Relaxed structures from a DFT study of the aqueous equilibrium HCO3⁻ ⇌ CO3²⁻ + H⁺; ligand, in any protonation state: carbonate

They can include metastable forms and fragments. Learned potentials proposed many of the starting structures.

A dissolved species (1 C and 3 O atoms, charge -2, singlet), relaxed in B3LYP-D4 in a continuum of water:
4
pbc="F F F"
O 0.323 -0.895 0.88
C 0 0 0
O -0.907 -0.262 -0.887
O 0.584 1.156 0.007

A dissolved species with 12 outer waters (1 C, 24 H and 15 O atoms, charge -2, singlet), relaxed in B3LYP-D4 in a continuum of water:
40
pbc="F F F"
O -0.149 -1.78 0.426
C -0.911 -0.818 0.051
O -1.42 -0.8 -1.137
O -1.158 0.163 0.863
O -0.305 0.201 3.384
H -0.973 0.712 3.864
H -0.652 0.133 2.447
O -1.554 4.216 0.31
H -1.703 4.67 -0.533
H -2.191 3.452 0.308
O 1.026 -3.288 -1.479
H 0.569 -2.771 -0.76
H 0.433 -3.142 -2.246
O 0.471 2.298 0.19
H -0.128 3.079 0.216
H -0.12 1.547 0.438
O 0.269 1.13 -2.412
H 0.44 1.645 -1.595
H -0.33 0.422 -2.096
O 3.253 -1.59 -1.339
H 2.512 -2.214 -1.515
H 3.04 -1.255 -0.441
O -3.106 1.981 0.4
H -2.405 1.303 0.599
H -3.371 1.731 -0.513
O 1.944 1.527 2.436
H 1.175 1.144 2.919
H 1.524 1.958 1.657
O 2.318 -0.974 1.239
H 2.255 -0.079 1.649
H 1.386 -1.235 1.02
O -1.002 -2.404 -3.234
H -1.184 -1.846 -2.426
H -1.747 -3.019 -3.288
O -3.369 0.767 -2.11
H -2.951 1.282 -2.817
H -2.635 0.202 -1.739
O 3.519 -2.864 2.808
H 3.083 -2.178 2.243
H 4.146 -3.304 2.214

A dissolved species with 12 outer waters (1 C, 24 H and 15 O atoms, charge -2, singlet), relaxed in B3LYP-D4 in a continuum of water:
40
pbc="F F F"
O 0.268 -1.194 -0.084
C 0.083 -0.3 -1.004
O -0.709 -0.555 -1.983
O 0.685 0.842 -0.92
O -0.577 -0.542 2.391
H 0.075 -0.871 3.029
H -0.216 -0.796 1.498
O 2.613 2.753 2.235
H 1.665 2.515 2.062
H 2.846 2.281 3.048
O 3.259 1.197 -0.034
H 3.144 1.768 0.757
H 2.338 1.077 -0.377
O -1.453 -3.312 0.068
H -2.004 -3.015 0.822
H -0.819 -2.561 -0.061
O -3.279 -0.334 -1.124
H -3.866 -0.549 -1.864
H -2.364 -0.498 -1.469
O 2.774 -1.377 0.949
H 1.845 -1.342 0.601
H 3.128 -0.499 0.682
O -1.216 1.01 -4.091
H -1.009 0.426 -3.306
H -2.167 0.899 -4.238
O -0.606 2.905 -2.089
H -0.884 2.48 -2.928
H -0.086 2.176 -1.656
O 4.079 -3.338 -0.438
H 4.681 -3.754 0.196
H 3.621 -2.627 0.08
O -3.005 2.441 -0.68
H -2.168 2.644 -1.157
H -3.14 1.479 -0.831
O -2.828 -2.148 2.298
H -2.849 -2.717 3.082
H -2.049 -1.556 2.434
O 0.084 2.056 1.496
H -0.204 1.262 1.995
H 0.307 1.676 0.612

A dissolved species with 12 outer waters (1 C, 24 H and 15 O atoms, charge -2, singlet), relaxed in B3LYP-D4 in a continuum of water:
40
pbc="F F F"
O -0.77 -1.423 0.034
C -0.31 -0.552 -0.793
O -0.663 -0.567 -2.032
O 0.518 0.357 -0.379
O -1.93 -5.674 0.039
H -2.504 -5.909 0.783
H -2.21 -4.756 -0.212
O 3.347 2.594 1.681
H 3.051 2.982 0.816
H 3.407 3.348 2.287
O -0.282 2.992 -0.488
H -0.052 2.032 -0.529
H -0.526 3.127 0.454
O 1.085 1.03 2.142
H 1.926 1.538 2.056
H 0.87 0.74 1.21
O -2.232 -2.302 -3.304
H -1.645 -2.895 -3.795
H -1.622 -1.674 -2.818
O 2.547 1.053 -2.033
H 1.856 0.742 -1.39
H 2.022 1.117 -2.859
O -0.778 3.019 2.299
H -0.381 3.768 2.77
H -0.097 2.298 2.345
O 2.454 3.502 -0.743
H 2.613 2.689 -1.281
H 1.475 3.482 -0.623
O 0.427 1.021 -3.883
H 0.01 0.438 -3.184
H 0.469 0.469 -4.677
O -1.992 -1.691 4.174
H -1.202 -1.674 3.575
H -2.202 -2.631 4.275
O 0.189 -1.61 2.525
H 0.64 -0.751 2.645
H -0.158 -1.546 1.589
O -2.684 -3.148 -0.66
H -2.692 -3.035 -1.635
H -1.975 -2.5 -0.382
